Relaxed crystal structures

Y3Sb5O12 (I-43m), relaxed in r2SCAN:
{"group": "I-43m", "cell": {"a": 10.788}, "sites": [["Y", "12d", 0.25, 0.5, 0], ["Sb", "8c", 0.2424, 0.2424, 0.2424], ["Sb", "12e", 0.2825, 0, 0], ["O", "24g", 0.0999, 0.0999, 0.3968], ["O", "24g", 0.1394, 0.1394, 0.6606]]}

YO(OH) (P21/m), relaxed in r2SCAN:
{"group": "P2_1/m", "cell": {"a": 4.302, "b": 3.639, "c": 5.965, "beta": 108.96}, "sites": [["Y", "2e", 0.1681, 0.25, 0.3111], ["O", "2e", 0.734, 0.25, 0.4493], ["O", "2e", 0.7497, 0.25, 0.9381], ["H", "2e", 0.5198, 0.25, 0.9219]]}

Y4Ga2O9 (P21/c), relaxed in r2SCAN:
{"group": "P2_1/c", "cell": {"a": 7.379, "b": 10.587, "c": 11.321, "beta": 108.04}, "sites": [["Y", "4e", 0.0202, 0.102, 0.301], ["Y", "4e", 0.1624, 0.6188, 0.5848], ["Y", "4e", 0.3418, 0.1265, 0.9392], ["Y", "4e", 0.4791, 0.6158, 0.2198], ["Ga", "4e", 0.2091, 0.1725, 0.6244], ["Ga", "4e", 0.3431, 0.6694, 0.8923], ["O", "4e", 0.068, 0.2352, 0.4749], ["O", "4e", 0.0785, 0.5083, 0.3942], ["O", "4e", 0.2084, 0.744, 0.2517], ["O", "4e", 0.2118, 0.0051, 0.6529], ["O", "4e", 0.2328, 0.2438, 0.2716], ["O", "4e", 0.3041, 0.5064, 0.8405], ["O", "4e", 0.3675, 0.7346, 0.0456], ["O", "4e", 0.4315, 0.2559, 0.1123], ["O", "4e", 0.4358, 0.5068, 0.6082]]}
